Relaxed structures from a DFT study of N on O's site next to Sn on In's site in In2O3 (Ia-3); on the In site with 6 O at 2.18 Å

They can include metastable forms, forms that only their symmetry keeps from distorting, and reference structures, such as a clean host or a free molecule. Many lattices were held, and may come from another functional. Learned potentials proposed many of the starting structures, and made any amorphous part.

A supercell with the defect (63 In, 1 N, 95 O and 1 Sn atoms), relaxed in r2SCAN:
160
Lattice="0 -10.157 -10.157 0 -10.157 10.157 -10.157 0 10.157" pbc="T T T"
In 0.001 -10.156 -10.156
In -2.2 -10.161 -7.621
In -0.001 -7.616 -7.276
O -0.98 -11.581 -6.432
O -1.426 -8.812 -6.051
In -0.002 -15.229 -5.071
In -2.542 -12.355 -5.082
In -0.005 -10.157 -5.084
In 0 -5.08 -5.076
O -1.419 -13.882 -4.097
O -3.657 -8.816 -4.109
O -4.126 -11.586 -3.74
O -1.367 -11.108 -3.68
O -0.972 -6.505 -3.731
In 0 -12.675 -2.851
In -2.201 -15.244 -2.54
In -2.89 -10.17 -2.545
In -2.199 -5.08 -2.542
In 0 -17.773 -2.192
In -5.086 -12.7 -2.197
O -3.755 -14.275 -1.432
O -6.42 -11.123 -1.423
O -1.332 -9.238 -1.375
O -0.999 -13.853 -1.334
O -4.093 -8.738 -1.346
O -0.966 -3.664 -1.346
O -1.421 -16.589 -0.963
O -3.656 -11.505 -0.967
O -1.423 -6.439 -0.967
In 0 -15.233 0.004
In -2.541 -13.052 -0.013
In -7.618 -12.351 0.001
In -5.075 -10.158 -0.001
In -2.539 -7.964 0.004
In -0.001 -5.074 0.001
In -2.535 -2.883 -0.001
O -1.403 -11.471 0.917
O -3.655 -16.578 0.97
O -6.487 -8.814 0.97
O -3.649 -6.422 0.971
O -1.418 -1.344 0.965
O -0.971 -18.891 1.342
O -4.108 -13.81 1.336
O -6.041 -11.578 1.338
O -0.887 -8.809 1.292
O -4.113 -3.651 1.341
O -1.344 -14.245 1.436
O -8.81 -11.121 1.425
O -3.708 -9.183 1.422
O -6.418 -6.048 1.426
O -1.345 -4.111 1.42
In -5.077 -7.616 2.201
In 0 -2.537 2.196
In -2.883 -15.234 2.54
In -7.273 -10.155 2.545
In -2.19 -10.169 2.537
In -2.882 -5.073 2.543
In -5.078 -12.697 2.879
In -5.095 -2.536 2.869
O -3.733 -11.125 3.648
O -1.339 -6.053 3.649
O -3.75 -0.971 3.646
O -4.111 -16.659 3.736
O -1.342 -16.201 3.656
O -6.421 -14.265 3.653
O -9.196 -13.818 3.73
O -0.971 -11.581 3.721
O -8.814 -9.18 3.657
O -6.044 -8.732 3.74
O -4.108 -6.501 3.736
O -6.42 -4.111 3.658
O -3.655 -13.894 4.106
O -6.49 -11.501 4.102
O -1.422 -8.812 4.077
O -8.733 -6.419 4.114
O -3.658 -3.736 4.108
In -2.541 -17.434 5.076
In -5.08 -15.234 5.078
In -7.623 -13.04 5.073
In -2.54 -12.356 5.075
In -5.084 -10.162 5.084
In -7.624 -7.964 5.088
In -2.539 -7.278 5.074
In -5.078 -5.079 5.08
In -7.617 -2.882 5.082
O -1.425 -13.893 6.046
O -8.744 -11.499 5.975
O -3.655 -8.819 6.04
O -6.5 -16.576 6.051
O -6.503 -6.423 6.05
O -6.043 -13.809 6.415
O -4.1 -11.583 6.414
O -9.192 -8.729 6.445
O -0.973 -6.508 6.417
O -6.052 -3.659 6.42
O -6.42 -19.346 6.504
O -3.736 -16.205 6.5
O -8.816 -14.266 6.502
O -1.338 -11.123 6.489
O -6.439 -9.195 6.508
O -3.74 -6.054 6.501
O -8.818 -4.112 6.507
In -5.077 -17.775 7.276
In 0.001 -12.696 7.274
In -5.085 -7.625 7.276
In -7.276 -15.23 7.617
In -7.982 -10.193 7.618
In -2.878 -10.158 7.616
In -7.276 -5.081 7.619
In -5.069 -12.698 7.957
In -10.155 -7.609 7.969
O -8.813 -16.202 8.739
O -3.732 -14.272 8.735
O -6.362 -11.113 8.703
O -1.336 -9.195 8.73
O -8.815 -6.043 8.739
O -6.042 -16.665 8.817
N -9.223 -11.527 8.829
O -4.104 -8.732 8.811
O -6.055 -6.509 8.821
O -9.189 -1.424 8.814
O -8.728 -18.972 9.193
O -6.497 -13.9 9.186
O -3.633 -11.5 9.188
O -6.509 -3.738 9.19
O -8.809 -8.784 9.288
In -7.655 -12.345 10.097
Sn -10.149 -10.198 10.119
In -7.614 -17.431 10.158
In -5.081 -15.234 10.157
In -5.08 -10.166 10.151
In -2.541 -7.966 10.154
In -7.622 -7.261 10.178
In -5.082 -5.081 10.157
O -8.73 -13.882 11.148
O -6.5 -8.812 11.123
O -8.735 -3.733 11.124
O -9.189 -16.656 11.5
O -6.1 -11.59 11.484
O -9.203 -6.489 11.512
O -8.885 -11.046 11.602
O -3.741 -9.197 11.575
O -6.424 -6.043 11.588
In -10.146 -12.7 12.358
In -5.076 -7.62 12.353
In -7.958 -15.234 12.701
In -7.279 -10.148 12.692
In -7.966 -5.073 12.703
In -10.143 -7.623 13.039
O -8.809 -9.181 13.826
O -9.188 -13.808 13.905
O -6.047 -8.731 13.894
O -6.512 -11.496 14.259
O -8.732 -6.418 14.274
In -10.154 -10.157 15.233
In -5.083 -10.159 15.232
In -7.616 -7.955 15.243
O -8.733 -11.499 16.204
O -9.192 -8.734 16.581
In -7.962 -10.156 17.776
